Relaxed structures from a DFT study of interstitial H at the perfect screw dislocation in Ge (Fd-3m)

They can include metastable forms and reference structures, such as a clean host or a free molecule. Learned potentials proposed many of the starting structures, and made any amorphous part.

The defect in the dipole's cell (Ge576H, net moment 1 μB), relaxed in r2SCAN:
577
Lattice="21.2816 -19.7002 2.0054 20.7081 19.7002 -2.014 0 0 16.0607" pbc="T T T"
Ge 30.172 10.254 -1.008
Ge 27.835 9.49 -0.774
Ge 13.87 6.899 -0.659
Ge 13.876 9.356 -0.724
Ge 25.517 6.2 -0.56
Ge 16.191 10.204 -0.583
Ge 23.174 10.288 -0.57
Ge 25.486 13.595 -0.614
Ge 18.553 6.139 -0.489
Ge 20.867 6.985 -0.48
Ge 20.856 9.445 -0.525
Ge 16.191 12.664 -0.55
Ge 23.167 12.75 -0.517
Ge 18.505 13.507 -0.473
Ge 18.585 3.682 -0.343
Ge 18.482 15.965 -0.336
Ge 20.787 16.823 -0.314
Ge 20.726 19.278 -0.058
Ge 14.19 -0.474 0.047
Ge 16.447 0.38 -0.035
Ge 40.829 0.406 -0.004
Ge 5.84 0.472 0.082
Ge 30.067 0.544 0.296
Ge 25.744 -3.668 0.417
Ge 14.116 -2.938 0.372
Ge 5.715 2.92 0.371
Ge 36.078 3.625 0.396
Ge 33.764 2.758 0.52
Ge 28.063 -2.824 0.567
Ge 8.048 3.669 0.628
Ge 11.827 -6.295 0.744
Ge 11.837 -3.876 0.666
Ge 8.047 6.148 0.732
Ge 30.468 -6.981 0.877
Ge 31.349 6.973 0.87
Ge 31.358 9.434 0.946
Ge 10.363 9.415 1.013
Ge 9.473 -6.985 1.08
Ge 10.362 6.948 1.092
Ge 32.795 -6.209 1.231
Ge 28.996 6.279 1.205
Ge 12.702 10.178 1.241
Ge 32.802 -3.745 1.332
Ge 28.988 3.855 1.275
Ge 26.67 10.307 1.278
Ge 26.672 12.771 1.342
Ge 7.065 -2.774 1.436
Ge 12.754 2.799 1.405
Ge 15.052 6.107 1.4
Ge 17.363 9.402 1.443
Ge 24.348 9.478 1.421
Ge 15.019 13.477 1.448
Ge 22.036 6.173 1.537
Ge 17.372 6.943 1.493
Ge 24.35 7.018 1.456
Ge 19.68 10.244 1.484
Ge 19.67 12.703 1.53
Ge 21.983 13.547 1.517
Ge 4.749 -3.638 1.558
Ge 35.121 -2.946 1.587
Ge 26.708 2.92 1.587
Ge 15.073 3.645 1.552
Ge 10.756 -0.567 1.672
Ge 19.756 2.859 1.702
Ge 22.06 3.714 1.677
Ge 21.951 16.004 1.663
Ge 35.048 -0.493 1.877
Ge 26.636 0.457 1.927
Ge 17.529 -0.454 2.039
Ge 24.375 -0.397 2.001
Ge 2.297 0.44 1.986
Ge 12.973 0.37 1.963
Ge 19.824 0.405 1.988
Ge 37.348 0.373 1.982
Ge 6.975 -0.34 2.113
Ge 20.046 -16.839 2.269
Ge 22.35 -15.983 2.293
Ge 22.234 -3.699 2.307
Ge 17.592 -2.911 2.279
Ge 37.269 2.823 2.347
Ge 22.323 -13.525 2.431
Ge 19.954 -7.001 2.439
Ge 15.286 -3.756 2.383
Ge 24.539 -2.844 2.354
Ge 4.546 3.741 2.386
Ge 17.659 -12.765 2.473
Ge 24.637 -12.685 2.509
Ge 17.649 -10.303 2.526
Ge 24.635 -10.225 2.544
Ge 19.966 -9.461 2.483
Ge 15.3 -6.213 2.522
Ge 22.269 -6.157 2.451
Ge 15.339 -13.607 2.565
Ge 26.956 -6.924 2.622
Ge 10.626 -2.892 2.612
Ge 32.552 3.649 2.648
Ge 12.985 -9.497 2.732
Ge 26.952 -9.382 2.686
Ge 12.988 -7.046 2.739
Ge 29.313 -3.658 2.694
Ge 29.295 -6.131 2.816
Ge 9.201 3.007 2.763
Ge 32.546 6.117 2.796
Ge 30.102 0.598 2.919
Ge 9.105 0.597 3.046
Ge 30.175 10.271 3.011
Ge 33.992 -7.073 3.241
Ge 8.299 -6.127 3.159
Ge 30.201 3.011 3.194
Ge 11.551 6.113 3.173
Ge 8.316 -3.653 3.28
Ge 31.64 -2.93 3.326
Ge 11.553 3.642 3.316
Ge 27.833 7.046 3.262
Ge 13.867 9.395 3.305
Ge 27.839 9.498 3.258
Ge 13.875 6.93 3.368
Ge 16.192 10.213 3.435
Ge 23.172 10.28 3.446
Ge 25.484 13.58 3.395
Ge 18.546 6.132 3.526
Ge 25.52 6.206 3.457
Ge 20.861 6.978 3.535
Ge 20.854 9.437 3.49
Ge 16.183 12.672 3.47
Ge 23.165 12.74 3.496
Ge 18.498 13.516 3.547
Ge 36.289 -3.765 3.592
Ge 3.547 -2.837 3.63
Ge 16.264 2.818 3.62
Ge 25.534 3.747 3.585
Ge 38.595 -2.914 3.695
Ge 23.23 2.896 3.704
Ge 18.575 3.672 3.671
Ge 18.471 15.976 3.686
Ge 20.777 16.827 3.708
Ge 38.556 -0.456 3.939
Ge 27.977 -0.34 3.877
Ge 3.382 -0.393 3.984
Ge 20.996 -0.421 4.02
Ge 16.306 0.372 3.994
Ge 23.274 0.442 3.987
Ge 34.011 0.377 3.978
Ge 40.851 0.402 3.991
Ge 20.699 19.28 3.992
Ge 13.988 -0.489 4.101
Ge 5.639 0.459 4.065
Ge 31.809 -0.601 4.182
Ge 23.524 -16.807 4.274
Ge 18.871 -16.025 4.313
Ge 18.763 -3.732 4.304
Ge 21.068 -2.876 4.281
Ge 21.153 -12.719 4.449
Ge 18.79 -6.189 4.44
Ge 25.747 -3.64 4.425
Ge 14.113 -2.938 4.388
Ge 5.714 2.923 4.39
Ge 36.08 3.648 4.418
Ge 18.838 -13.565 4.458
Ge 25.809 -13.502 4.52
Ge 21.143 -10.258 4.493
Ge 16.481 -9.488 4.55
Ge 23.462 -9.416 4.536
Ge 16.476 -7.029 4.516
Ge 23.455 -6.954 4.484
Ge 28.065 -2.777 4.542
Ge 33.765 2.802 4.548
Ge 14.168 -12.785 4.62
Ge 25.775 -6.108 4.582
Ge 11.78 -3.686 4.642
Ge 28.13 -12.688 4.695
Ge 14.166 -10.329 4.688
Ge 28.13 -10.231 4.71
Ge 11.782 -6.165 4.745
Ge 7.993 3.86 4.685
Ge 8.003 6.28 4.764
Ge 30.468 -6.989 4.893
Ge 31.357 6.962 4.871
Ge 30.459 -9.449 4.966
Ge 10.365 9.431 5.03
Ge 31.357 9.426 4.954
Ge 9.467 -6.964 5.106
Ge 10.357 6.969 5.101
Ge 32.825 -6.306 5.225
Ge 29.028 6.196 5.213
Ge 32.832 -3.887 5.3
Ge 29.02 3.738 5.282
Ge 12.693 10.216 5.286
Ge 26.661 10.313 5.298
Ge 7.076 -2.816 5.418
Ge 15.051 6.089 5.414
Ge 24.345 9.473 5.438
Ge 26.659 12.769 5.365
Ge 12.765 2.759 5.453
Ge 17.37 6.937 5.51
Ge 24.349 7.013 5.472
Ge 17.364 9.399 5.458
Ge 19.683 10.243 5.498
Ge 19.675 12.704 5.541
Ge 15.014 13.488 5.471
Ge 21.991 13.551 5.53
Ge 4.757 -3.66 5.563
Ge 35.11 -2.942 5.594
Ge 26.71 2.927 5.594
Ge 15.081 3.622 5.572
Ge 22.035 6.172 5.552
Ge 9.073 0.55 5.688
Ge 19.754 2.859 5.714
Ge 22.06 3.714 5.69
Ge 21.962 16.011 5.674
Ge 35.192 -0.477 5.914
Ge 26.807 0.475 5.886
Ge 17.539 -0.456 6.004
Ge 6.858 -0.388 5.978
Ge 24.494 -0.386 5.997
Ge 19.823 0.404 5.976
Ge 37.45 0.375 6.002
Ge 12.853 0.325 6.13
Ge 2.291 0.437 6.057
Ge 20.05 -16.844 6.282
Ge 22.355 -15.993 6.305
Ge 22.25 -3.687 6.324
Ge 17.588 -2.91 6.285
Ge 22.329 -13.533 6.445
Ge 15.284 -3.759 6.401
Ge 24.562 -2.832 6.375
Ge 37.278 2.819 6.356
Ge 4.542 3.741 6.399
Ge 17.662 -12.753 6.491
Ge 24.643 -12.69 6.525
Ge 17.653 -10.293 6.543
Ge 19.971 -9.452 6.501
Ge 19.962 -6.993 6.458
Ge 15.302 -6.217 6.528
Ge 22.278 -6.147 6.468
Ge 15.345 -13.591 6.59
Ge 24.634 -10.232 6.559
Ge 26.951 -6.951 6.629
Ge 9.203 2.874 6.63
Ge 12.98 -9.492 6.714
Ge 26.96 -9.417 6.694
Ge 12.98 -7.033 6.702
Ge 29.27 -3.664 6.674
Ge 32.525 3.655 6.676
Ge 29.275 -6.134 6.823
Ge 10.628 -3.021 6.776
Ge 31.748 -0.631 6.755
Ge 32.531 6.124 6.815
Ge 30.173 10.252 7.023
Ge 10.725 -0.612 7.063
Ge 8.279 -6.126 7.186
Ge 31.617 -3.014 7.209
Ge 11.53 6.109 7.178
Ge 33.973 -7.024 7.307
Ge 8.277 -3.657 7.329
Ge 30.193 2.947 7.268
Ge 11.513 3.635 7.298
Ge 27.838 7.025 7.251
Ge 13.873 9.363 7.307
Ge 27.84 9.477 7.257
Ge 13.868 6.904 7.372
Ge 16.189 10.209 7.448
Ge 25.489 13.591 7.421
Ge 18.555 6.138 7.543
Ge 25.524 6.196 7.468
Ge 20.859 9.443 7.507
Ge 23.177 10.286 7.462
Ge 16.186 12.67 7.481
Ge 23.168 12.748 7.514
Ge 36.273 -3.755 7.604
Ge 3.567 -2.839 7.636
Ge 16.283 2.824 7.645
Ge 25.539 3.738 7.605
Ge 20.869 6.984 7.552
Ge 18.502 13.509 7.558
Ge 38.579 -2.909 7.721
Ge 23.232 2.892 7.714
Ge 18.588 3.681 7.689
Ge 18.475 15.968 7.694
Ge 20.782 16.823 7.716
Ge 33.821 0.318 7.844
Ge 30.052 0.597 7.908
Ge 38.524 -0.455 8.006
Ge 3.523 -0.391 8.007
Ge 20.989 -0.42 8.018
Ge 27.846 -0.389 8.003
Ge 16.449 0.379 7.999
Ge 23.293 0.436 7.967
Ge 40.809 0.405 8.034
Ge 20.718 19.279 7.972
Ge 14.191 -0.475 8.079
Ge 5.841 0.472 8.114
Ge 23.517 -16.805 8.301
Ge 18.874 -16.021 8.325
Ge 18.759 -3.725 8.315
Ge 21.066 -2.874 8.293
Ge 25.757 -3.658 8.445
Ge 14.116 -2.939 8.403
Ge 5.716 2.921 8.402
Ge 36.061 3.62 8.421
Ge 18.841 -13.563 8.47
Ge 25.811 -13.5 8.545
Ge 21.155 -12.719 8.46
Ge 21.145 -10.26 8.506
Ge 23.462 -9.418 8.55
Ge 16.468 -7.028 8.533
Ge 23.454 -6.958 8.5
Ge 18.783 -6.184 8.454
Ge 33.74 2.752 8.535
Ge 14.154 -12.767 8.636
Ge 16.476 -9.486 8.566
Ge 25.776 -6.122 8.595
Ge 28.079 -2.811 8.586
Ge 14.149 -10.301 8.701
Ge 11.837 -3.876 8.697
Ge 8.049 3.671 8.659
Ge 28.124 -12.663 8.762
Ge 28.127 -10.209 8.757
Ge 11.827 -6.296 8.775
Ge 8.047 6.151 8.762
Ge 30.46 -6.963 8.906
Ge 31.352 6.963 8.899
Ge 30.463 -9.433 8.984
Ge 10.361 9.422 9.041
Ge 31.358 9.427 8.977
Ge 9.473 -6.987 9.111
Ge 10.361 6.954 9.121
Ge 29.007 6.243 9.237
Ge 32.77 -6.146 9.26
Ge 29.002 3.809 9.303
Ge 12.697 10.198 9.264
Ge 26.677 10.291 9.312
Ge 32.759 -3.656 9.369
Ge 12.755 2.798 9.435
Ge 15.053 6.105 9.427
Ge 26.675 12.759 9.375
Ge 7.066 -2.775 9.467
Ge 17.372 6.943 9.522
Ge 24.358 7.011 9.487
Ge 17.364 9.402 9.471
Ge 24.351 9.471 9.452
Ge 19.68 10.244 9.513
Ge 15.011 13.488 9.476
Ge 21.984 13.547 9.546
Ge 4.751 -3.641 9.59
Ge 35.101 -2.932 9.618
Ge 26.711 2.918 9.618
Ge 15.073 3.644 9.58
Ge 22.042 6.168 9.567
Ge 19.67 12.703 9.558
Ge 10.756 -0.568 9.703
H 30.364 0.369 9.653
Ge 19.763 2.857 9.732
Ge 22.069 3.708 9.707
Ge 21.952 16.004 9.69
Ge 34.95 -0.485 9.899
Ge 24.413 -0.395 10.031
Ge 2.292 0.44 10.015
Ge 12.973 0.37 9.994
Ge 19.841 0.403 10.015
Ge 37.28 0.374 10.013
Ge 26.686 0.46 9.961
Ge 17.541 -0.455 10.068
Ge 6.978 -0.34 10.143
Ge 20.04 -16.84 10.302
Ge 22.346 -15.984 10.325
Ge 22.24 -3.697 10.337
Ge 17.596 -2.911 10.309
Ge 15.288 -3.756 10.413
Ge 24.549 -2.844 10.385
Ge 37.249 2.823 10.378
Ge 4.545 3.741 10.416
Ge 22.322 -13.525 10.462
Ge 17.654 -12.767 10.503
Ge 24.637 -12.684 10.54
Ge 19.966 -9.461 10.513
Ge 19.956 -7 10.469
Ge 22.271 -6.156 10.481
Ge 15.331 -13.61 10.592
Ge 17.647 -10.305 10.556
Ge 24.635 -10.223 10.575
Ge 15.301 -6.214 10.552
Ge 10.626 -2.893 10.643
Ge 26.953 -9.377 10.717
Ge 26.957 -6.917 10.655
Ge 29.31 -3.634 10.739
Ge 32.546 3.63 10.69
Ge 12.985 -9.5 10.762
Ge 12.988 -7.049 10.769
Ge 9.202 3.007 10.792
Ge 32.542 6.103 10.828
Ge 29.294 -6.114 10.851
Ge 30.176 10.262 11.043
Ge 9.106 0.597 11.077
Ge 8.3 -6.13 11.191
Ge 11.551 6.114 11.199
Ge 33.979 -7.046 11.261
Ge 8.316 -3.656 11.311
Ge 30.195 3.011 11.268
Ge 11.554 3.643 11.344
Ge 27.848 7.01 11.305
Ge 13.867 9.396 11.323
Ge 27.846 9.473 11.294
Ge 31.615 -2.864 11.423
Ge 30.046 0.596 11.376
Ge 13.875 6.931 11.39
Ge 25.484 13.579 11.422
Ge 25.525 6.199 11.491
Ge 20.855 9.436 11.518
Ge 16.191 10.215 11.461
Ge 23.172 10.278 11.474
Ge 16.183 12.674 11.493
Ge 23.166 12.738 11.525
Ge 36.277 -3.753 11.621
Ge 16.265 2.817 11.647
Ge 25.542 3.74 11.623
Ge 18.547 6.131 11.554
Ge 20.863 6.977 11.563
Ge 18.498 13.517 11.572
Ge 38.587 -2.91 11.723
Ge 3.547 -2.837 11.658
Ge 23.236 2.892 11.738
Ge 18.577 3.671 11.699
Ge 18.473 15.977 11.71
Ge 20.779 16.827 11.734
Ge 38.529 -0.452 11.96
Ge 3.383 -0.392 12.011
Ge 21.009 -0.422 12.049
Ge 27.898 -0.365 12.002
Ge 16.309 0.371 12.019
Ge 23.294 0.437 12.019
Ge 40.833 0.403 12.015
Ge 20.7 19.281 12.01
Ge 13.99 -0.491 12.129
Ge 33.954 0.373 12.06
Ge 5.64 0.459 12.093
Ge 23.522 -16.807 12.304
Ge 18.857 -16.029 12.343
Ge 18.764 -3.732 12.333
Ge 21.07 -2.877 12.311
Ge 14.113 -2.939 12.417
Ge 5.714 2.922 12.419
Ge 18.831 -13.569 12.488
Ge 25.808 -13.502 12.55
Ge 21.148 -12.722 12.479
Ge 21.139 -10.262 12.523
Ge 16.475 -7.031 12.547
Ge 23.449 -6.959 12.517
Ge 18.789 -6.191 12.47
Ge 25.735 -3.652 12.465
Ge 31.776 -0.59 12.521
Ge 36.069 3.645 12.455
Ge 16.478 -9.491 12.58
Ge 23.458 -9.42 12.567
Ge 25.768 -6.117 12.617
Ge 28.05 -2.801 12.602
Ge 33.751 2.801 12.604
Ge 14.164 -12.792 12.651
Ge 28.13 -12.687 12.725
Ge 14.163 -10.335 12.719
Ge 28.13 -10.229 12.74
Ge 11.78 -3.689 12.673
Ge 7.993 3.859 12.714
Ge 11.781 -6.169 12.776
Ge 8.003 6.278 12.793
Ge 30.469 -6.985 12.925
Ge 31.354 6.947 12.909
Ge 30.459 -9.447 12.996
Ge 31.356 9.415 12.987
Ge 9.467 -6.97 13.137
Ge 10.358 6.966 13.13
Ge 10.367 9.427 13.057
Ge 32.825 -6.302 13.262
Ge 32.835 -3.882 13.347
Ge 29.032 6.167 13.279
Ge 12.699 10.199 13.309
Ge 26.66 10.312 13.322
Ge 7.075 -2.816 13.447
Ge 29.032 3.695 13.383
Ge 15.051 6.09 13.439
Ge 26.658 12.769 13.392
Ge 12.764 2.76 13.481
Ge 17.37 6.937 13.537
Ge 24.348 7.013 13.502
Ge 17.363 9.399 13.484
Ge 24.344 9.472 13.467
Ge 19.682 10.243 13.526
Ge 15.02 13.482 13.5
Ge 4.757 -3.661 13.591
Ge 35.112 -2.937 13.637
Ge 26.705 2.919 13.643
Ge 15.081 3.623 13.598
Ge 22.034 6.172 13.581
Ge 19.674 12.704 13.568
Ge 21.991 13.551 13.558
Ge 9.073 0.55 13.717
Ge 19.753 2.858 13.743
Ge 22.059 3.713 13.719
Ge 21.962 16.011 13.701
Ge 17.538 -0.457 14.031
Ge 35.195 -0.472 13.96
Ge 6.858 -0.388 14.007
Ge 19.821 0.403 14
Ge 37.453 0.377 14.039
Ge 26.762 0.471 13.987
Ge 24.465 -0.392 14.063
Ge 2.291 0.438 14.08
Ge 12.854 0.325 14.157
Ge 20.044 -16.844 14.309
Ge 22.351 -15.994 14.334
Ge 17.587 -2.911 14.314
Ge 15.283 -3.761 14.431
Ge 22.24 -3.693 14.358
Ge 24.549 -2.84 14.413
Ge 37.281 2.82 14.387
Ge 4.542 3.74 14.428
Ge 22.326 -13.535 14.474
Ge 17.658 -12.756 14.522
Ge 19.968 -9.455 14.532
Ge 19.957 -6.997 14.489
Ge 22.272 -6.152 14.5
Ge 15.34 -13.596 14.623
Ge 24.641 -12.693 14.554
Ge 17.65 -10.297 14.574
Ge 24.632 -10.235 14.589
Ge 15.301 -6.219 14.558
Ge 12.978 -9.498 14.746
Ge 26.958 -9.422 14.725
Ge 12.979 -7.038 14.733
Ge 26.949 -6.957 14.663
Ge 29.274 -3.677 14.731
Ge 9.203 2.873 14.66
Ge 32.51 3.633 14.735
Ge 10.628 -3.021 14.806
Ge 29.276 -6.145 14.861
Ge 32.524 6.109 14.855
Ge 31.772 -0.658 15.094
Ge 10.726 -0.612 15.091
Ge 8.278 -6.127 15.215
Ge 11.53 6.107 15.208
Ge 33.986 -7.048 15.328
Ge 31.633 -3.069 15.293
Ge 11.513 3.634 15.328
Ge 27.827 7.042 15.282
Ge 8.277 -3.657 15.359
Ge 30.198 2.866 15.393
Ge 36.288 -3.761 15.633
Ge 25.53 3.743 15.643
Ge 38.592 -2.912 15.748
Ge 3.567 -2.838 15.663
Ge 16.28 2.826 15.674
Ge 23.223 2.894 15.748
Ge 33.892 0.319 15.941
Ge 38.554 -0.458 16.026
Ge 3.522 -0.39 16.032
Ge 23.253 0.438 16.009
Ge 20.961 -0.422 16.053
Ge 27.847 -0.395 16.076
Ge 23.516 -16.805 16.328
Ge 18.753 -3.728 16.347
Ge 21.057 -2.877 16.325
Ge 18.876 -16.021 16.355
Ge 18.842 -13.564 16.501
Ge 21.155 -12.72 16.49
Ge 21.143 -10.263 16.536
Ge 23.45 -6.963 16.531
Ge 18.779 -6.188 16.485
Ge 25.81 -13.503 16.574
Ge 16.473 -9.491 16.597
Ge 23.46 -9.422 16.58
Ge 16.464 -7.031 16.564
Ge 25.77 -6.129 16.627
Ge 14.149 -12.777 16.671
Ge 14.146 -10.308 16.733
Ge 28.124 -12.668 16.792
Ge 28.127 -10.215 16.787
Ge 30.465 -9.446 17.015
